Relaxed structures from a DFT study of SiH3Br adsorbed on Mo(110)

They can include metastable forms and reference structures, such as a clean host or a free molecule. Learned potentials proposed many of the starting structures, and made any amorphous part.

A slab (BrH3Mo64Si), relaxed in rev-vdW-DF2 with the first 32 atoms held:
69
Lattice="10.9074 0 0 -3.6358 10.2836 0 0 0 27.5" pbc="T T F"
Mo 0 0 6
Mo 2.727 0 6
Mo 5.454 0 6
Mo 8.181 0 6
Mo -0.909 2.571 6
Mo 1.818 2.571 6
Mo 4.545 2.571 6
Mo 7.272 2.571 6
Mo -1.818 5.142 6
Mo 0.909 5.142 6
Mo 3.636 5.142 6
Mo 6.363 5.142 6
Mo -2.727 7.713 6
Mo 0 7.713 6
Mo 2.727 7.713 6
Mo 5.454 7.713 6
Mo 0.909 1.285 8.226
Mo 3.636 1.285 8.226
Mo 6.363 1.285 8.226
Mo 9.089 1.285 8.226
Mo 0 3.856 8.226
Mo 2.727 3.856 8.226
Mo 5.454 3.856 8.226
Mo 8.181 3.856 8.226
Mo -0.909 6.427 8.226
Mo 1.818 6.427 8.226
Mo 4.545 6.427 8.226
Mo 7.272 6.427 8.226
Mo -1.818 8.998 8.226
Mo 0.909 8.998 8.226
Mo 3.636 8.998 8.226
Mo 6.363 8.998 8.226
Mo 8.187 0.025 10.439
Mo 0.874 5.122 10.431
Mo 9.089 5.128 10.446
Mo 2.729 7.706 10.45
Mo 1.818 2.568 10.462
Mo 4.549 2.566 10.463
Mo 7.266 2.576 10.462
Mo 9.994 2.563 10.464
Mo 3.622 5.131 10.456
Mo 6.358 5.146 10.47
Mo -2.718 7.703 10.476
Mo 0.002 7.713 10.489
Mo 5.446 7.727 10.466
Mo -3.632 10.282 10.459
Mo -0.899 10.274 10.48
Mo 1.838 10.281 10.456
Mo 0.913 1.296 12.608
Mo 3.646 1.285 12.592
Mo 6.344 1.317 12.618
Mo 9.095 1.292 12.582
Mo 2.74 3.848 12.603
Mo 5.473 3.818 12.623
Mo 0.005 3.885 12.599
Mo 8.188 3.858 12.597
Mo 1.843 6.379 12.59
Mo 7.282 6.417 12.601
Mo 6.384 8.992 12.592
Mo -1.9 9.064 12.642
Mo 3.603 9.053 12.638
Mo -0.855 6.41 12.658
Mo 4.627 6.37 12.678
Mo 0.924 8.975 12.679
H 4.659 6.565 14.526
Si 3.143 7.376 14.502
H 3.786 8.939 14.482
Br -0.693 8.12 14.742
H 2.928 7.356 15.982

A slab (BrH3Mo64Si), relaxed in rev-vdW-DF2 with the first 32 atoms held:
69
Lattice="10.9074 0 0 -3.6358 10.2836 0 0 0 27.5" pbc="T T F"
Mo 0 0 6
Mo 2.727 0 6
Mo 5.454 0 6
Mo 8.181 0 6
Mo -0.909 2.571 6
Mo 1.818 2.571 6
Mo 4.545 2.571 6
Mo 7.272 2.571 6
Mo -1.818 5.142 6
Mo 0.909 5.142 6
Mo 3.636 5.142 6
Mo 6.363 5.142 6
Mo -2.727 7.713 6
Mo 0 7.713 6
Mo 2.727 7.713 6
Mo 5.454 7.713 6
Mo 0.909 1.285 8.226
Mo 3.636 1.285 8.226
Mo 6.363 1.285 8.226
Mo 9.089 1.285 8.226
Mo 0 3.856 8.226
Mo 2.727 3.856 8.226
Mo 5.454 3.856 8.226
Mo 8.181 3.856 8.226
Mo -0.909 6.427 8.226
Mo 1.818 6.427 8.226
Mo 4.545 6.427 8.226
Mo 7.272 6.427 8.226
Mo -1.818 8.998 8.226
Mo 0.909 8.998 8.226
Mo 3.636 8.998 8.226
Mo 6.363 8.998 8.226
Mo 5.449 -0.001 10.431
Mo 7.284 2.594 10.426
Mo -0.014 7.684 10.422
Mo 8.171 0.005 10.468
Mo -0.904 2.565 10.467
Mo 1.813 2.553 10.459
Mo 4.543 2.572 10.485
Mo 0.918 5.134 10.466
Mo 3.635 5.139 10.475
Mo 9.085 5.135 10.458
Mo 6.352 5.155 10.478
Mo 2.731 7.712 10.471
Mo 5.443 7.735 10.454
Mo 8.174 7.717 10.469
Mo -0.912 10.278 10.475
Mo 7.262 10.282 10.458
Mo 0.891 1.293 12.634
Mo 6.393 1.319 12.632
Mo 9.125 1.29 12.604
Mo 5.548 3.828 12.625
Mo -0.008 3.881 12.599
Mo 8.179 3.885 12.597
Mo -0.916 6.439 12.598
Mo 7.293 6.438 12.591
Mo 1.761 6.454 12.616
Mo 4.488 6.456 12.635
Mo -1.824 9.006 12.603
Mo 0.893 8.965 12.604
Mo 6.338 9.019 12.601
Mo 3.629 1.243 12.669
Mo 2.688 3.879 12.669
Mo 3.633 8.948 12.658
H 2.33 2.175 13.743
Si 5.307 0.074 14.493
H 6.625 1.155 14.453
Br 4.24 4.767 14.715
H 5.304 0.025 15.99

A slab (BrH3Mo64Si), relaxed in rev-vdW-DF2 with the first 32 atoms held:
69
Lattice="10.9074 0 0 -3.6358 10.2836 0 0 0 27.5" pbc="T T F"
Mo 0 0 6
Mo 2.727 0 6
Mo 5.454 0 6
Mo 8.181 0 6
Mo -0.909 2.571 6
Mo 1.818 2.571 6
Mo 4.545 2.571 6
Mo 7.272 2.571 6
Mo -1.818 5.142 6
Mo 0.909 5.142 6
Mo 3.636 5.142 6
Mo 6.363 5.142 6
Mo -2.727 7.713 6
Mo 0 7.713 6
Mo 2.727 7.713 6
Mo 5.454 7.713 6
Mo 0.909 1.285 8.226
Mo 3.636 1.285 8.226
Mo 6.363 1.285 8.226
Mo 9.089 1.285 8.226
Mo 0 3.856 8.226
Mo 2.727 3.856 8.226
Mo 5.454 3.856 8.226
Mo 8.181 3.856 8.226
Mo -0.909 6.427 8.226
Mo 1.818 6.427 8.226
Mo 4.545 6.427 8.226
Mo 7.272 6.427 8.226
Mo -1.818 8.998 8.226
Mo 0.909 8.998 8.226
Mo 3.636 8.998 8.226
Mo 6.363 8.998 8.226
Mo 3.645 5.184 10.423
Mo 2.738 7.722 10.447
Mo 7.243 10.262 10.427
Mo 5.444 0.004 10.475
Mo 8.17 0.005 10.46
Mo -0.901 2.558 10.462
Mo 1.819 2.564 10.46
Mo 4.548 2.583 10.454
Mo 7.275 2.568 10.462
Mo -1.8 5.13 10.484
Mo 0.912 5.137 10.491
Mo 6.369 5.144 10.461
Mo -2.722 7.707 10.459
Mo 0.017 7.702 10.474
Mo 5.449 7.717 10.456
Mo -0.925 10.273 10.464
Mo 0.826 1.268 12.626
Mo 6.375 1.291 12.625
Mo 9.037 1.325 12.615
Mo 5.472 3.846 12.601
Mo 2.796 3.881 12.567
Mo 8.176 3.855 12.601
Mo 4.522 6.429 12.589
Mo 7.274 6.423 12.604
Mo -0.99 6.473 12.639
Mo -1.777 8.964 12.607
Mo 0.917 8.992 12.599
Mo 3.653 9.001 12.603
Mo 6.344 9.022 12.592
Mo 3.696 1.24 12.705
Mo 0.047 3.81 12.719
Mo 1.855 6.387 12.663
H -3.095 9.899 13.699
Si 2.194 2.343 14.446
H 3.569 1.27 14.537
Br 0.288 5.662 14.749
H 2.062 2.442 15.936

A slab (BrH3Mo64Si), relaxed in rev-vdW-DF2 with the first 32 atoms held:
69
Lattice="10.9074 0 0 -3.6358 10.2836 0 0 0 27.5" pbc="T T F"
Mo 0 0 6
Mo 2.727 0 6
Mo 5.454 0 6
Mo 8.181 0 6
Mo -0.909 2.571 6
Mo 1.818 2.571 6
Mo 4.545 2.571 6
Mo 7.272 2.571 6
Mo -1.818 5.142 6
Mo 0.909 5.142 6
Mo 3.636 5.142 6
Mo 6.363 5.142 6
Mo -2.727 7.713 6
Mo 0 7.713 6
Mo 2.727 7.713 6
Mo 5.454 7.713 6
Mo 0.909 1.285 8.226
Mo 3.636 1.285 8.226
Mo 6.363 1.285 8.226
Mo 9.089 1.285 8.226
Mo 0 3.856 8.226
Mo 2.727 3.856 8.226
Mo 5.454 3.856 8.226
Mo 8.181 3.856 8.226
Mo -0.909 6.427 8.226
Mo 1.818 6.427 8.226
Mo 4.545 6.427 8.226
Mo 7.272 6.427 8.226
Mo -1.818 8.998 8.226
Mo 0.909 8.998 8.226
Mo 3.636 8.998 8.226
Mo 6.363 8.998 8.226
Mo 4.523 2.554 10.446
Mo 6.37 5.136 10.443
Mo -2.718 7.739 10.446
Mo 2.725 0.001 10.473
Mo 8.182 -0.001 10.458
Mo 10.903 0.003 10.456
Mo 1.814 2.574 10.457
Mo 7.254 2.568 10.472
Mo 9.993 2.575 10.459
Mo 0.91 5.141 10.458
Mo 3.642 5.14 10.468
Mo -1.821 5.159 10.472
Mo 0.005 7.711 10.473
Mo 2.733 7.708 10.466
Mo 5.458 7.708 10.468
Mo 1.821 10.279 10.473
Mo 0.902 1.29 12.596
Mo 3.628 1.284 12.593
Mo 6.372 1.264 12.594
Mo 9.106 1.254 12.619
Mo 5.411 3.85 12.646
Mo 8.275 3.789 12.643
Mo 0.035 3.852 12.619
Mo 2.695 3.867 12.609
Mo -0.886 6.426 12.594
Mo 1.836 6.426 12.611
Mo 4.524 6.442 12.635
Mo 7.263 6.47 12.646
Mo -1.819 9.006 12.593
Mo 0.906 9 12.602
Mo 3.643 8.982 12.611
Mo 6.342 9.025 12.609
H 5.689 3.468 14.402
H 7.724 6.334 14.399
H 8.148 3.879 14.508
Si 6.765 4.859 14.489
Br 6.517 5.037 16.705

A slab (BrH3Mo64Si), relaxed in rev-vdW-DF2 with the first 32 atoms held:
69
Lattice="10.9074 0 0 -3.6358 10.2836 0 0 0 27.5" pbc="T T F"
Mo 0 0 6
Mo 2.727 0 6
Mo 5.454 0 6
Mo 8.181 0 6
Mo -0.909 2.571 6
Mo 1.818 2.571 6
Mo 4.545 2.571 6
Mo 7.272 2.571 6
Mo -1.818 5.142 6
Mo 0.909 5.142 6
Mo 3.636 5.142 6
Mo 6.363 5.142 6
Mo -2.727 7.713 6
Mo 0 7.713 6
Mo 2.727 7.713 6
Mo 5.454 7.713 6
Mo 0.909 1.285 8.226
Mo 3.636 1.285 8.226
Mo 6.363 1.285 8.226
Mo 9.089 1.285 8.226
Mo 0 3.856 8.226
Mo 2.727 3.856 8.226
Mo 5.454 3.856 8.226
Mo 8.181 3.856 8.226
Mo -0.909 6.427 8.226
Mo 1.818 6.427 8.226
Mo 4.545 6.427 8.226
Mo 7.272 6.427 8.226
Mo -1.818 8.998 8.226
Mo 0.909 8.998 8.226
Mo 3.636 8.998 8.226
Mo 6.363 8.998 8.226
Mo 8.191 0.034 10.427
Mo 0.872 5.12 10.423
Mo 9.085 5.128 10.447
Mo 1.818 2.564 10.462
Mo 4.548 2.569 10.461
Mo 7.264 2.58 10.46
Mo 9.994 2.574 10.456
Mo 3.625 5.136 10.455
Mo 6.356 5.15 10.475
Mo -2.711 7.699 10.474
Mo 0.006 7.712 10.491
Mo 2.733 7.714 10.46
Mo 5.459 7.73 10.464
Mo -3.63 10.281 10.46
Mo -0.892 10.27 10.483
Mo 1.833 10.282 10.46
Mo 0.915 1.284 12.603
Mo 3.636 1.291 12.601
Mo 6.308 1.321 12.615
Mo 9.06 1.294 12.592
Mo 2.743 3.842 12.601
Mo 5.452 3.843 12.624
Mo 8.184 3.838 12.604
Mo -0.011 3.877 12.589
Mo 1.817 6.355 12.57
Mo 7.281 6.422 12.601
Mo 6.409 8.971 12.607
Mo -1.887 9.06 12.64
Mo 3.623 9.084 12.625
Mo -0.859 6.406 12.663
Mo 4.611 6.391 12.704
Mo 0.967 8.972 12.717
H 5.091 9.901 13.702
Si 3.063 7.43 14.447
H 4.552 6.531 14.536
Br -0.693 8.125 14.749
H 2.928 7.539 15.936
